Relaxed structures: BaAs2P

In BaAs2P, every P atom was replaced by N, Sb or Bi. Each began in the structure of BaAs2P, and the atoms and the lattice relaxed within its symmetry.

BaAs2P (C2/m), relaxed in LDA (VASP):
{"group": "C2/m", "cell": {"a": 11.485, "b": 7.847, "c": 4.888, "beta": 113.74}, "sites": [["As", "8j", 0.0959, 0.26, 0.7337], ["Ba", "4i", 0.1703, 0, 0.325], ["P", "4i", 0.0974, 0.5, 0.0096]]}

BaAs2P (C2/m), relaxed in HISS (our DFT code):
{"group": "C2/m", "cell": {"a": 11.863, "b": 7.971, "c": 4.939, "beta": 113.28}, "sites": [["As", "8j", 0.0911, 0.2657, 0.7266], ["Ba", "4i", 0.1736, 0, 0.3266], ["P", "4i", 0.0915, 0.5, 0.9956]]}

BaAs2N (C2/m), relaxed in PBEsol (our DFT code):
{"group": "C2/m", "cell": {"a": 11.147, "b": 7.695, "c": 4.525, "beta": 112.81}, "sites": [["As", "8j", 0.0876, 0.2939, 0.408], ["Ba", "4i", 0.1822, 0, 0.957], ["N", "4i", 0.0623, 0.5, 0.1251]]}

BaAs2N (C2/m), relaxed in HISS (our DFT code):
{"group": "C2/m", "cell": {"a": 11.386, "b": 7.687, "c": 4.548, "beta": 113.2}, "sites": [["As", "8j", 0.0838, 0.2987, 0.7588], ["Ba", "4i", 0.1807, 0, 0.4021], ["N", "4i", 0.0595, 0.5, 0.9825]]}

BaAs2Sb (C2/m), relaxed in HISS (our DFT code):
{"group": "C2/m", "cell": {"a": 12.572, "b": 8.252, "c": 5.139, "beta": 113.12}, "sites": [["As", "8j", 0.0927, 0.2458, 0.6996], ["Ba", "4i", 0.1682, 0, 0.2941], ["Sb", "4i", 0.1112, 0.5, 0.0093]]}

BaAs2Bi (C2/m), relaxed in LDA (VASP):
{"group": "C2/m", "cell": {"a": 12.005, "b": 8.042, "c": 5.227, "beta": 112.46}, "sites": [["As", "8j", 0.0976, 0.2356, 0.6965], ["Ba", "4i", 0.1587, 0, 0.274], ["Bi", "4i", 0.1287, 0.5, 0.0465]]}

BaAs2Bi (C2/m), relaxed in HISS (our DFT code):
{"group": "C2/m", "cell": {"a": 12.584, "b": 8.31, "c": 5.215, "beta": 112.67}, "sites": [["As", "8j", 0.093, 0.2412, 0.6929], ["Ba", "4i", 0.1631, 0, 0.282], ["Bi", "4i", 0.1185, 0.5, 0.0217]]}
